Relaxed structures: In0.6875Ga0.3125As/In0.4375Al0.5625As0.5625P0.4375 on In0.25Ga0.75As(001)

Each layer is strained to the substrate's lattice, and an alloy is one quasirandom cell.

A superlattice of the two layers (Al15As38Ga6In27P10), relaxed in r2SCAN:
96
Lattice="8.1459 0 0 0 8.1459 0 0 0 35.6812" pbc="T T T"
In 8.14 4.134 0.633
In 4.085 4.1 0.663
In 8.142 8.106 0.742
Ga 4.089 8.129 0.752
As 2.147 0 2.234
As 2.031 4.082 2.239
As 6.121 4.086 2.252
As 6.009 8.138 2.25
In 6.08 2.05 3.855
In 2.071 2.051 3.854
In 2.085 6.104 3.859
In 6.076 6.103 3.854
As 0.002 2.032 5.423
As 8.141 6.12 5.395
As 4.076 2.148 5.531
As 4.093 6.011 5.518
Ga 4.093 4.094 7.025
In 8.123 4.092 7.015
In 4.094 8.142 7.002
In 8.119 8.132 7.013
As 2.138 4.169 8.486
As 6.005 4.073 8.577
As 2.038 8.055 8.563
As 6.101 0.007 8.651
Ga 6.066 2.048 10.014
In 2.068 2.055 10.005
Ga 2.074 6.1 9.996
Ga 6.076 6.104 10.004
As 0.005 6.074 11.337
As 8.046 2.072 11.423
As 4.161 1.967 11.543
As 4.073 6.174 11.454
In 4.088 4.092 13.047
In 8.126 4.095 13.034
Ga 4.09 8.123 12.956
In 8.133 8.125 12.952
As 2.142 8.145 14.433
As 6.006 8.129 14.457
As 2.03 4.067 14.626
As 6.112 4.072 14.658
In 2.071 6.169 16.142
In 2.077 1.969 16.153
In 6.065 1.961 16.161
In 6.077 6.17 16.151
As 8.145 1.876 17.721
As 8.139 6.252 17.705
As 4.069 2.002 17.846
As 4.082 6.131 17.804
Al 4.088 4.088 19.147
In 8.117 4.071 19.124
Al 4.076 8.116 19.235
Al 8.132 8.126 19.254
P 2.045 8.048 20.515
As 2.131 4.168 20.572
P 6.087 8.135 20.581
As 6 4.072 20.665
In 2.098 1.984 21.989
Al 6.055 1.963 21.958
Al 2.037 6.166 21.968
Al 6.102 6.172 21.976
P -0.001 6.138 23.204
As 8.035 2.016 23.347
As 4.066 6.141 23.416
As 4.194 2.009 23.558
In 8.101 4.162 24.798
Al 4.107 4.115 24.858
In 0.001 8.063 24.86
Al 4.057 8.105 24.906
As 2.113 4.081 26.262
P 2.126 8.123 26.251
As 6.021 4.2 26.388
As 6.007 8.015 26.363
In 2.049 1.976 27.802
In 6.103 2.015 27.831
In 2.088 6.154 27.843
Al 6.075 6.131 27.89
P 8.052 6.214 29.195
P 0.01 1.921 29.307
P 4.184 6.125 29.332
As 4.067 2.025 29.46
In 8.114 4.1 30.633
Al 8.117 8.104 30.644
Al 4.106 4.162 30.685
Al 4.105 8.058 30.735
P 2.015 8.004 31.925
P 6.135 8.12 32.046
As 2.128 4.21 32.085
As 6.016 4.089 32.2
In 2.076 1.946 33.387
Al 6.089 1.939 33.429
Al 2.004 6.21 33.477
Al 6.145 6.202 33.49
As 8.066 2.008 34.829
P 0.006 6.161 34.777
As 4.17 1.905 34.935
As 4.071 6.255 34.856
